Relaxed point defects in InGa3O3N2 (P63/mmc)

Each is one defect in a periodic cell, named by the atoms that it adds and removes. Nearby atoms may have rearranged, and its site needn't be the most stable one. Unless it was free, the lattice is the bulk crystal's, which may come from another functional.

One O vacancy (Ga42In14N28O41, charge +2), loosely relaxed in r2SCAN:
125
Lattice="-6.5707 -5.6904 0 -8.2133 2.8452 0 -1.6427 2.8452 -22.2127" pbc="T T T"
In -13.144 0 -22.204
In -11.498 2.843 -22.197
In -8.213 2.84 -22.203
In -4.924 2.844 -22.204
O -11.475 -0.936 -21.095
O -8.213 -0.95 -21.128
O -13.17 1.911 -21.094
O -9.855 1.861 -21.096
O -6.569 1.868 -21.094
O -3.255 1.913 -21.095
O -8.236 4.754 -21.093
Ga -11.5 -0.965 -19.163
Ga -8.21 -0.949 -19.246
Ga -13.13 1.883 -19.16
Ga -9.848 1.908 -19.163
Ga -6.579 1.911 -19.158
Ga -3.295 1.896 -19.162
Ga -8.192 4.745 -19.16
N -13.13 -0.004 -18.696
N -11.497 2.842 -18.707
N -8.219 2.848 -18.698
N -4.928 2.836 -18.698
N -8.209 -2.787 -18.627
N -9.802 -0.036 -18.626
N -6.624 -0.032 -18.626
Ga -8.209 -2.959 -16.661
O -14.774 -0.982 -16.656
O -11.528 -0.946 -16.653
O -4.903 -0.946 -16.665
Ga -13.158 0.002 -16.66
Ga -9.951 0.048 -16.661
Ga -6.474 0.055 -16.661
O -9.868 1.909 -16.661
O -6.546 1.917 -16.666
O -3.293 1.874 -16.664
Ga -11.495 2.843 -16.661
Ga -8.206 2.825 -16.66
Ga -4.914 2.854 -16.66
N -8.211 -2.788 -14.694
N -9.799 -0.036 -14.696
N -6.624 -0.031 -14.697
N -13.132 0.002 -14.623
N -3.282 -0.004 -14.615
N -8.218 2.846 -14.623
N -4.928 2.835 -14.623
Ga -11.5 -0.964 -14.162
Ga -4.917 -0.957 -14.156
Ga -14.764 -0.945 -14.163
Ga -9.847 1.905 -14.157
Ga -6.577 1.91 -14.16
Ga -3.295 1.896 -14.157
Ga -8.209 -0.95 -14.075
O -14.807 -0.936 -12.229
O -11.473 -0.936 -12.227
O -8.212 -0.948 -12.193
O -4.956 -0.93 -12.225
O -9.856 1.862 -12.225
O -6.569 1.869 -12.227
O -3.255 1.912 -12.226
In -13.143 0.002 -11.122
In -3.285 -0.001 -11.12
In -8.214 2.841 -11.119
In -4.923 2.845 -11.118
In -8.212 -2.85 -11.049
In -9.859 0 -11.047
In -6.566 0.002 -11.046
O -13.141 -1.896 -10.071
O -1.64 0.929 -10.051
O -11.516 0.955 -10.052
O -9.864 -1.903 -10.037
O -6.561 -1.905 -10.039
O -8.212 0.959 -10.037
O -4.911 0.959 -10.05
Ga -13.142 -1.897 -8.068
Ga -11.505 0.949 -8.055
Ga -1.642 0.94 -8.055
Ga -4.923 0.951 -8.051
Ga -9.862 -1.899 -8.045
Ga -6.567 -1.902 -8.047
Ga -8.212 0.954 -8.044
N -11.504 -2.841 -7.623
N -8.213 -2.847 -7.631
N -13.139 -0.003 -7.62
N -9.856 0.004 -7.632
N -6.567 -0.001 -7.632
N -3.283 0.001 -7.621
N -8.209 2.853 -7.621
Ga -11.499 -2.845 -5.555
Ga -8.214 -2.848 -5.555
Ga -4.926 -2.847 -5.553
O -9.854 -1.896 -5.564
O -6.571 -1.898 -5.555
Ga -9.854 0.002 -5.557
Ga -6.566 0.002 -5.555
Ga -3.286 0 -5.554
O -11.498 0.947 -5.556
O -8.21 0.948 -5.564
O -4.927 0.949 -5.567
Ga -8.209 2.845 -5.553
O -13.14 -1.896 -5.534
O -1.639 0.947 -5.545
N -11.494 -2.849 -3.486
N -8.214 -2.843 -3.479
N -4.924 -2.843 -3.477
N -9.854 -0.001 -3.49
N -6.568 0.004 -3.488
N -3.291 -0.001 -3.488
N -8.215 2.841 -3.476
Ga -8.221 -4.747 -3.064
Ga -13.138 -1.903 -3.065
Ga -9.862 -1.896 -3.054
Ga -6.57 -1.895 -3.062
Ga -3.28 -1.897 -3.055
Ga -8.214 0.94 -3.052
Ga -4.928 0.946 -3.043
O -8.224 -4.749 -1.072
O -13.132 -1.905 -1.072
O -9.872 -1.89 -1.057
O -6.569 -1.888 -1.071
O -3.268 -1.89 -1.058
O -8.212 0.927 -1.057
O -4.928 0.946 -1.04
In -8.216 -2.846 -0.061
In -4.924 -2.845 -0.06
In -8.213 2.84 -0.062

One O vacancy (Ga42In14N28O41, charge +1, atomic moments summing to 0.6 μB), loosely relaxed in r2SCAN:
125
Lattice="-6.5707 -5.6904 0 -8.2133 2.8452 0 -1.6427 2.8452 -22.2127" pbc="T T T"
In -13.143 -0.001 -22.195
In -11.498 2.843 -22.187
In -8.213 2.84 -22.192
In -4.925 2.844 -22.194
O -8.212 -0.95 -21.163
O -11.481 -0.94 -21.107
O -13.161 1.907 -21.106
O -9.855 1.871 -21.105
O -6.569 1.876 -21.107
O -3.263 1.908 -21.107
O -8.229 4.751 -21.106
Ga -8.211 -0.948 -19.263
Ga -11.491 -0.96 -19.15
Ga -13.139 1.893 -19.148
Ga -9.85 1.901 -19.149
Ga -6.579 1.902 -19.148
Ga -3.285 1.9 -19.15
Ga -8.199 4.751 -19.149
N -8.208 -2.793 -18.683
N -13.126 -0.002 -18.703
N -9.807 -0.031 -18.682
N -6.618 -0.027 -18.684
N -11.498 2.844 -18.708
N -4.93 2.834 -18.703
N -8.219 2.853 -18.704
Ga -8.206 -2.803 -16.66
O -14.792 -0.945 -16.658
O -11.487 -0.944 -16.656
O -4.939 -0.928 -16.663
Ga -13.137 0.008 -16.66
Ga -9.819 -0.024 -16.66
Ga -6.609 -0.019 -16.661
O -9.864 1.876 -16.66
O -6.568 1.884 -16.664
O -3.262 1.9 -16.661
Ga -11.495 2.846 -16.66
Ga -8.219 2.843 -16.66
Ga -4.921 2.839 -16.66
N -8.211 -2.795 -14.637
N -13.127 0.001 -14.617
N -9.805 -0.031 -14.638
N -6.617 -0.028 -14.639
N -3.283 -0.003 -14.613
N -4.931 2.833 -14.617
N -8.217 2.851 -14.616
Ga -11.491 -0.959 -14.175
Ga -4.925 -0.95 -14.171
Ga -14.771 -0.94 -14.174
Ga -9.849 1.898 -14.17
Ga -6.578 1.9 -14.172
Ga -3.286 1.899 -14.17
Ga -8.209 -0.95 -14.057
O -14.8 -0.94 -12.217
O -11.479 -0.942 -12.216
O -8.212 -0.95 -12.158
O -4.947 -0.936 -12.215
O -9.856 1.871 -12.213
O -6.57 1.875 -12.215
O -3.263 1.906 -12.214
In -8.212 -2.854 -11.065
In -13.142 0 -11.132
In -9.861 0 -11.062
In -6.564 0.001 -11.062
In -3.285 -0.002 -11.13
In -8.213 2.841 -11.13
In -4.925 2.844 -11.128
O -13.141 -1.897 -10.059
O -9.866 -1.906 -10.029
O -6.559 -1.907 -10.031
O -1.64 0.929 -10.042
O -11.514 0.953 -10.042
O -8.212 0.96 -10.03
O -4.913 0.956 -10.04
Ga -13.142 -1.897 -8.075
Ga -6.567 -1.903 -8.052
Ga -11.504 0.949 -8.058
Ga -1.642 0.941 -8.06
Ga -4.925 0.95 -8.054
Ga -9.862 -1.9 -8.049
Ga -8.212 0.952 -8.05
N -11.505 -2.841 -7.618
N -8.213 -2.848 -7.624
N -13.139 -0.004 -7.615
N -9.856 0.003 -7.627
N -6.568 -0.002 -7.626
N -3.282 0.001 -7.616
N -8.209 2.853 -7.616
Ga -11.499 -2.846 -5.555
Ga -8.214 -2.849 -5.555
Ga -4.926 -2.848 -5.553
O -9.854 -1.898 -5.567
O -6.571 -1.899 -5.555
Ga -9.855 0 -5.557
Ga -6.567 0.001 -5.555
Ga -3.286 -0.001 -5.554
O -11.498 0.946 -5.555
O -8.211 0.947 -5.568
O -4.927 0.948 -5.569
Ga -8.209 2.844 -5.553
O -13.141 -1.897 -5.528
O -1.64 0.946 -5.541
N -11.493 -2.851 -3.492
N -8.214 -2.843 -3.485
N -4.925 -2.844 -3.483
N -9.854 -0.002 -3.495
N -6.569 0.004 -3.494
N -3.291 -0.002 -3.492
N -8.216 2.84 -3.482
Ga -8.221 -4.748 -3.059
Ga -13.139 -1.904 -3.063
Ga -6.57 -1.896 -3.057
Ga -3.282 -1.898 -3.05
Ga -9.861 -1.898 -3.05
Ga -8.215 0.94 -3.047
Ga -4.928 0.944 -3.039
O -8.225 -4.749 -1.08
O -13.13 -1.906 -1.081
O -9.869 -1.89 -1.067
O -6.569 -1.886 -1.079
O -3.269 -1.891 -1.066
O -8.212 0.928 -1.066
O -4.928 0.945 -1.052
In -8.218 -2.844 -0.045
In -4.922 -2.845 -0.045
In -8.212 2.838 -0.047

One N vacancy (Ga42In14N27O42, charge +3), loosely relaxed in r2SCAN:
125
Lattice="-6.5707 -5.6904 0 -8.2133 2.8452 0 -1.6427 2.8452 -22.2127" pbc="T T T"
O -11.502 -0.948 -21.143
O -13.139 1.897 -21.143
O -9.858 1.896 -21.142
O -6.571 1.896 -21.134
O -8.213 -0.983 -21.035
O -3.26 1.916 -21.039
O -8.246 4.759 -21.032
Ga -11.438 -0.933 -19.233
Ga -8.202 -0.558 -19.206
Ga -3.627 1.712 -19.21
Ga -13.154 1.838 -19.233
Ga -9.897 1.942 -19.23
Ga -6.567 1.896 -19.213
Ga -7.881 4.543 -19.202
N -13.065 -0.008 -18.716
N -6.5 0.026 -18.72
N -9.886 0.065 -18.719
N -11.541 2.789 -18.718
N -8.216 2.77 -18.721
N -4.987 2.888 -18.718
O -8.213 -1.124 -17.012
O -14.935 -0.863 -17.018
O -3.135 1.987 -17.01
O -11.5 -0.948 -16.672
O -4.924 -0.945 -16.677
Ga -13.155 0.006 -16.661
Ga -9.852 -0.018 -16.66
Ga -6.575 -0.02 -16.654
O -9.856 1.892 -16.682
O -6.572 1.895 -16.684
Ga -11.486 2.86 -16.66
Ga -8.229 2.856 -16.656
Ga -4.909 2.85 -16.655
Ga -8.211 -2.847 -16.305
N -13.17 -0.026 -14.652
N -9.82 -0.015 -14.651
N -6.619 -0.023 -14.651
N -3.29 0.036 -14.651
N -4.887 2.811 -14.652
N -8.209 2.896 -14.653
N -8.212 -2.847 -14.451
Ga -11.487 -0.959 -14.162
Ga -4.939 -0.948 -14.161
Ga -9.851 1.911 -14.16
Ga -6.571 1.898 -14.165
Ga -14.749 -0.958 -14.017
Ga -8.218 -0.912 -14.017
Ga -3.31 1.876 -14.016
O -11.497 -0.948 -12.225
O -4.929 -0.947 -12.225
O -9.855 1.901 -12.225
O -6.571 1.898 -12.227
O -14.781 -0.948 -12.138
O -8.213 -0.945 -12.138
O -3.286 1.897 -12.138
In -11.513 -2.837 -11.071
In -13.129 0.007 -11.073
In -9.866 0.01 -11.074
In -6.557 0.01 -11.071
In -3.287 -0.012 -11.072
In -8.212 2.83 -11.072
In -8.213 -2.843 -10.998
O -13.142 -1.896 -10.026
O -9.874 -1.884 -10.017
O -6.552 -1.886 -10.017
O -11.499 0.949 -10.026
O -8.213 0.95 -10.026
O -1.643 0.928 -10.018
O -4.929 0.95 -10.026
Ga -13.146 -1.898 -8.04
Ga -9.863 -1.894 -8.029
Ga -6.568 -1.895 -8.029
Ga -11.501 0.948 -8.029
Ga -8.215 0.948 -8.041
Ga -1.646 0.941 -8.033
Ga -4.932 0.95 -8.037
N -11.503 -2.842 -7.603
N -8.214 -2.845 -7.617
N -13.139 0 -7.603
N -9.855 0.006 -7.603
N -6.572 0.004 -7.603
N -3.29 0.002 -7.604
N -8.213 2.845 -7.603
Ga -8.214 -2.847 -5.552
Ga -8.212 2.847 -5.551
Ga -11.501 -2.843 -5.549
Ga -4.927 -2.843 -5.547
O -13.142 -1.893 -5.515
O -9.854 -1.896 -5.534
O -6.572 -1.898 -5.534
Ga -9.854 0.003 -5.549
Ga -6.572 0 -5.549
Ga -3.289 0.002 -5.549
O -4.93 0.949 -5.519
O -1.645 0.948 -5.529
O -11.499 0.951 -5.523
O -8.212 0.95 -5.514
N -11.5 -2.843 -3.471
N -8.215 -2.846 -3.473
N -4.927 -2.841 -3.464
N -9.857 0.002 -3.47
N -6.574 -0.005 -3.464
N -3.288 0.005 -3.464
N -8.215 2.848 -3.471
Ga -8.215 -4.744 -3.074
Ga -13.146 -1.898 -3.079
Ga -9.858 -1.898 -3.075
Ga -6.575 -1.904 -3.071
Ga -3.285 -1.895 -3.075
Ga -4.937 0.948 -3.077
Ga -8.216 0.951 -3.079
O -8.201 -4.753 -1.051
O -13.159 -1.903 -1.051
O -9.857 -1.898 -1.075
O -6.57 -1.922 -1.054
O -3.267 -1.883 -1.056
O -8.211 0.966 -1.052
O -4.955 0.958 -1.056
In -11.503 -2.838 -0.053
In -9.849 -0.002 -0.054
In -3.291 0.01 -0.052
In -8.22 -2.852 -0.049
In -4.919 -2.848 -0.048
In -6.579 -0.007 -0.047
In -8.214 2.845 -0.017

One N vacancy (Ga42In14N27O42, charge +1), loosely relaxed in r2SCAN:
125
Lattice="-6.5707 -5.6904 0 -8.2133 2.8452 0 -1.6427 2.8452 -22.2127" pbc="T T T"
O -8.214 -0.961 -21.126
O -11.505 -0.948 -21.134
O -13.138 1.902 -21.136
O -9.854 1.895 -21.131
O -6.57 1.895 -21.137
O -3.275 1.901 -21.129
O -8.225 4.749 -21.127
Ga -8.216 -0.996 -19.161
Ga -11.515 -0.943 -19.19
Ga -13.128 1.918 -19.196
Ga -9.844 1.893 -19.187
Ga -6.562 1.895 -19.193
Ga -3.232 1.928 -19.164
Ga -8.252 4.769 -19.162
N -13.155 0.027 -18.722
N -9.868 -0.011 -18.721
N -6.563 -0.009 -18.723
N -4.909 2.846 -18.725
N -11.482 2.861 -18.719
N -8.205 2.856 -18.723
O -8.217 -1.099 -16.862
O -14.916 -0.868 -16.86
O -3.152 1.972 -16.849
Ga -13.172 0.016 -16.688
Ga -9.854 -0.029 -16.69
Ga -6.586 -0.017 -16.692
O -6.57 1.897 -16.66
Ga -4.902 2.841 -16.692
Ga -11.472 2.868 -16.687
Ga -8.218 2.87 -16.691
O -11.523 -0.946 -16.64
O -4.914 -0.926 -16.627
O -9.844 1.88 -16.64
Ga -8.213 -2.842 -16.259
N -13.172 -0.015 -14.636
N -9.828 -0.015 -14.636
N -6.615 -0.015 -14.64
N -3.282 0.034 -14.632
N -4.893 2.82 -14.641
N -8.208 2.891 -14.641
N -8.214 -2.845 -14.391
Ga -11.495 -0.952 -14.192
Ga -4.935 -0.941 -14.194
Ga -9.848 1.907 -14.188
Ga -6.569 1.901 -14.194
Ga -14.747 -0.96 -14.028
Ga -8.217 -0.905 -14.027
Ga -3.318 1.876 -14.026
O -11.499 -0.949 -12.22
O -4.929 -0.947 -12.22
O -9.854 1.897 -12.217
O -6.571 1.898 -12.221
O -14.778 -0.953 -12.132
O -8.213 -0.939 -12.131
O -3.294 1.895 -12.13
In -11.512 -2.838 -11.077
In -13.132 0.004 -11.082
In -9.865 0.006 -11.081
In -6.557 0.008 -11.08
In -3.288 -0.011 -11.082
In -8.213 2.831 -11.079
In -8.214 -2.846 -11.021
O -13.14 -1.899 -10.025
O -9.871 -1.887 -10.021
O -6.555 -1.888 -10.023
O -11.499 0.947 -10.03
O -4.932 0.947 -10.025
O -1.645 0.928 -10.021
O -8.212 0.951 -10.026
Ga -13.144 -1.9 -8.043
Ga -9.863 -1.897 -8.04
Ga -6.569 -1.897 -8.04
Ga -11.501 0.944 -8.035
Ga -8.215 0.946 -8.045
Ga -4.931 0.945 -8.042
Ga -1.646 0.938 -8.042
N -11.501 -2.847 -7.615
N -8.214 -2.848 -7.63
N -13.142 -0.003 -7.615
N -9.855 0.002 -7.616
N -6.573 0.002 -7.615
N -3.288 -0.002 -7.615
N -8.213 2.844 -7.612
Ga -11.5 -2.846 -5.551
Ga -8.215 -2.848 -5.556
Ga -4.931 -2.847 -5.55
O -13.143 -1.898 -5.553
O -9.856 -1.899 -5.573
O -6.575 -1.899 -5.572
Ga -9.856 -0.001 -5.551
Ga -6.571 -0.001 -5.551
Ga -3.288 -0.002 -5.55
O -11.5 0.946 -5.569
O -8.214 0.947 -5.551
O -4.929 0.948 -5.563
O -1.644 0.947 -5.561
Ga -8.214 2.843 -5.55
N -11.499 -2.845 -3.495
N -8.215 -2.844 -3.498
N -4.93 -2.844 -3.496
N -9.86 -0.002 -3.496
N -6.571 -0.002 -3.495
N -3.288 -0.002 -3.496
N -8.217 2.846 -3.49
Ga -8.219 -4.743 -3.055
Ga -13.144 -1.899 -3.056
Ga -9.859 -1.9 -3.051
Ga -6.575 -1.901 -3.052
Ga -3.29 -1.9 -3.051
Ga -8.216 0.945 -3.057
Ga -4.931 0.945 -3.052
O -8.219 -4.739 -1.082
O -13.14 -1.896 -1.082
O -9.856 -1.898 -1.08
O -6.573 -1.901 -1.079
O -3.286 -1.897 -1.08
O -8.213 0.943 -1.084
O -4.931 0.947 -1.078
In -11.501 -2.845 -0.015
In -8.215 -2.846 -0.011
In -4.93 -2.846 -0.015
In -9.854 0 -0.017
In -6.572 0 -0.013
In -3.285 -0.001 -0.014
In -8.216 2.844 -0.035

One N vacancy (Ga42In14N27O42, charge +2, atomic moments summing to 0.5 μB), loosely relaxed in r2SCAN:
125
Lattice="-6.5707 -5.6904 0 -8.2133 2.8452 0 -1.6427 2.8452 -22.2127" pbc="T T T"
O -8.212 -0.961 -21.089
O -11.502 -0.949 -21.139
O -13.139 1.897 -21.141
O -9.856 1.897 -21.138
O -6.57 1.895 -21.138
O -3.278 1.903 -21.096
O -8.224 4.747 -21.09
Ga -11.474 -0.942 -19.212
Ga -8.21 -0.767 -19.182
Ga -3.427 1.82 -19.185
Ga -13.142 1.875 -19.216
Ga -9.87 1.92 -19.21
Ga -6.563 1.893 -19.207
Ga -8.061 4.651 -19.182
N -13.109 0.004 -18.717
N -9.877 0.031 -18.718
N -6.532 0.01 -18.717
N -11.515 2.824 -18.716
N -8.207 2.809 -18.718
N -4.951 2.862 -18.718
O -8.214 -1.105 -16.926
O -14.92 -0.869 -16.926
O -3.149 1.978 -16.917
O -11.511 -0.947 -16.656
Ga -13.161 0.01 -16.667
Ga -9.855 -0.022 -16.668
Ga -6.577 -0.016 -16.664
O -9.852 1.886 -16.659
O -6.573 1.896 -16.663
Ga -4.91 2.847 -16.665
Ga -11.481 2.862 -16.668
Ga -8.225 2.859 -16.666
O -4.919 -0.938 -16.65
Ga -8.212 -2.845 -16.285
N -13.169 -0.02 -14.639
N -9.827 -0.015 -14.639
N -6.616 -0.019 -14.64
N -3.288 0.033 -14.638
N -4.893 2.817 -14.641
N -8.211 2.891 -14.641
N -8.214 -2.845 -14.424
Ga -11.491 -0.956 -14.167
Ga -4.937 -0.946 -14.169
Ga -9.851 1.909 -14.167
Ga -6.572 1.899 -14.171
Ga -14.749 -0.96 -14.024
Ga -8.219 -0.908 -14.023
Ga -3.315 1.876 -14.023
O -11.498 -0.948 -12.217
O -4.93 -0.946 -12.217
O -9.856 1.899 -12.217
O -6.572 1.898 -12.219
O -14.78 -0.95 -12.136
O -8.214 -0.941 -12.135
O -3.291 1.896 -12.135
In -11.514 -2.836 -11.076
In -13.13 0.006 -11.079
In -9.867 0.009 -11.079
In -6.558 0.01 -11.077
In -3.288 -0.012 -11.079
In -8.213 2.83 -11.077
In -8.214 -2.844 -11.014
O -13.143 -1.896 -10.026
O -9.872 -1.886 -10.02
O -6.555 -1.887 -10.02
O -11.5 0.949 -10.026
O -8.214 0.95 -10.026
O -4.93 0.949 -10.026
O -1.645 0.93 -10.021
Ga -13.145 -1.899 -8.043
Ga -9.861 -1.896 -8.035
Ga -6.569 -1.896 -8.035
Ga -11.501 0.946 -8.033
Ga -8.214 0.947 -8.044
Ga -4.932 0.949 -8.041
Ga -1.646 0.941 -8.039
N -11.502 -2.843 -7.61
N -8.214 -2.846 -7.624
N -13.14 -0.002 -7.611
N -9.854 0.004 -7.611
N -6.571 0.003 -7.61
N -3.289 0.001 -7.611
N -8.213 2.845 -7.61
Ga -11.5 -2.844 -5.552
Ga -8.214 -2.848 -5.555
Ga -4.928 -2.845 -5.551
O -9.854 -1.897 -5.556
O -6.572 -1.898 -5.554
Ga -9.854 0.001 -5.552
Ga -6.572 0 -5.552
Ga -3.287 0 -5.551
Ga -8.213 2.846 -5.553
O -13.142 -1.895 -5.537
O -11.499 0.949 -5.546
O -8.212 0.95 -5.535
O -4.929 0.949 -5.54
O -1.644 0.948 -5.549
N -11.499 -2.843 -3.485
N -8.215 -2.846 -3.488
N -4.929 -2.842 -3.483
N -9.857 0.001 -3.486
N -6.573 -0.003 -3.483
N -3.287 0.002 -3.483
N -8.215 2.848 -3.484
Ga -8.216 -4.744 -3.066
Ga -13.144 -1.898 -3.069
Ga -9.858 -1.897 -3.066
Ga -6.575 -1.902 -3.065
Ga -3.287 -1.897 -3.067
Ga -8.216 0.949 -3.07
Ga -4.933 0.947 -3.07
O -8.207 -4.747 -1.068
O -13.151 -1.902 -1.069
O -9.856 -1.898 -1.08
O -6.572 -1.91 -1.071
O -3.278 -1.892 -1.074
O -8.212 0.957 -1.07
O -4.94 0.951 -1.074
In -11.5 -2.843 -0.038
In -8.217 -2.848 -0.033
In -4.924 -2.847 -0.037
In -9.853 -0.001 -0.039
In -6.574 -0.004 -0.036
In -3.288 0.004 -0.038
In -8.214 2.845 -0.016

One Ga vacancy (Ga41In14N28O42, charge -3), relaxed in r2SCAN:
125
Lattice="-6.5707 -5.6904 0 -8.2133 2.8452 0 -1.6427 2.8452 -22.2127" pbc="T T T"
In -8.212 -2.847 -21.733
O -11.481 -0.941 -21.147
O -8.213 -0.769 -21.131
O -3.438 1.808 -21.129
O -13.142 1.884 -21.145
O -9.868 1.9 -21.147
O -6.566 1.895 -21.15
O -8.058 4.651 -21.129
N -8.211 -2.844 -19.336
Ga -11.498 -0.942 -19.151
Ga -13.131 1.901 -19.151
Ga -9.853 1.892 -19.152
Ga -6.567 1.896 -19.155
Ga -8.207 -0.957 -19.059
Ga -3.271 1.909 -19.044
Ga -8.223 4.749 -19.039
N -13.132 0.01 -18.728
N -9.862 -0.002 -18.723
N -6.555 0 -18.727
N -11.49 2.836 -18.726
N -8.215 2.827 -18.733
N -4.937 2.855 -18.728
O -14.773 -0.959 -16.677
O -4.925 -0.952 -16.662
O -11.495 -0.945 -16.661
Ga -13.175 -0.017 -16.661
Ga -9.823 -0.021 -16.659
Ga -6.594 -0.02 -16.659
O -9.858 1.898 -16.661
O -6.569 1.897 -16.664
O -3.297 1.895 -16.659
Ga -4.897 2.834 -16.66
Ga -11.494 2.884 -16.66
Ga -8.216 2.876 -16.662
O -8.207 -0.934 -16.635
N -13.139 0.009 -14.596
N -9.869 0 -14.592
N -6.55 0.005 -14.59
N -3.278 -0.01 -14.595
N -8.215 2.83 -14.593
N -4.939 2.856 -14.593
Ga -8.207 -0.961 -14.286
Ga -14.793 -0.945 -14.266
Ga -3.273 1.908 -14.278
Ga -11.503 -0.942 -14.17
Ga -4.919 -0.943 -14.168
Ga -9.853 1.892 -14.168
Ga -6.568 1.898 -14.161
N -8.211 -2.848 -13.984
O -14.631 -1.042 -12.187
O -4.927 -0.964 -12.175
O -11.487 -0.941 -12.177
O -8.21 -0.771 -12.195
O -3.442 1.809 -12.193
O -9.867 1.907 -12.174
O -6.573 1.898 -12.167
In -8.215 -2.845 -11.59
In -13.137 -0.008 -11.104
In -9.851 0.008 -11.11
In -6.572 0.001 -11.108
In -3.293 0 -11.105
In -8.212 2.843 -11.091
In -4.931 2.845 -11.106
O -9.817 -1.917 -10.082
O -6.608 -1.922 -10.079
O -1.65 0.994 -10.076
O -13.11 -1.906 -9.984
O -11.499 0.947 -10.006
O -4.952 0.928 -9.989
O -8.219 0.971 -9.985
Ga -9.843 -1.912 -8.145
Ga -6.593 -1.908 -8.143
Ga -11.505 0.945 -8.061
Ga -4.934 0.937 -8.06
Ga -1.643 0.964 -8.132
Ga -13.138 -1.902 -8.048
Ga -8.222 0.95 -8.049
N -11.478 -2.848 -7.606
N -8.215 -2.84 -7.602
N -13.159 0.013 -7.612
N -9.866 -0.021 -7.612
N -6.574 -0.018 -7.605
N -3.275 0.004 -7.612
N -8.225 2.857 -7.615
Ga -8.215 -2.853 -5.561
Ga -11.498 -2.841 -5.553
Ga -4.937 -2.849 -5.555
O -13.141 -1.899 -5.608
Ga -9.851 -0.003 -5.555
Ga -6.579 -0.001 -5.553
Ga -3.272 0.004 -5.555
O -11.5 0.945 -5.556
O -4.926 0.945 -5.554
O -8.218 0.954 -5.606
O -1.64 0.95 -5.554
O -9.853 -1.898 -5.497
O -6.577 -1.898 -5.501
Ga -8.218 2.851 -5.545
N -8.216 -2.863 -3.486
N -4.93 -2.866 -3.502
N -11.517 -2.839 -3.496
N -9.841 0.015 -3.496
N -6.583 0.016 -3.502
N -3.276 -0.002 -3.502
N -8.211 2.844 -3.506
Ga -9.858 -1.897 -3.061
Ga -6.577 -1.897 -3.06
Ga -8.201 -4.756 -2.976
Ga -13.162 -1.911 -2.964
Ga -3.292 -1.906 -3.047
Ga -4.926 0.945 -3.048
Ga -8.213 0.967 -2.965
O -9.861 -1.895 -1.107
O -6.571 -1.867 -1.122
O -3.307 -1.916 -1.119
O -4.899 0.937 -1.119
O -8.172 -4.768 -1.032
O -13.178 -1.922 -1.027
O -8.214 0.99 -1.028
In -11.492 -2.852 -0.001
In -8.209 -2.839 -0.017
In -4.927 -2.843 -0.003
In -9.863 -0.003 -0.003
In -6.567 -0.004 0
In -3.286 -0.001 -0.002
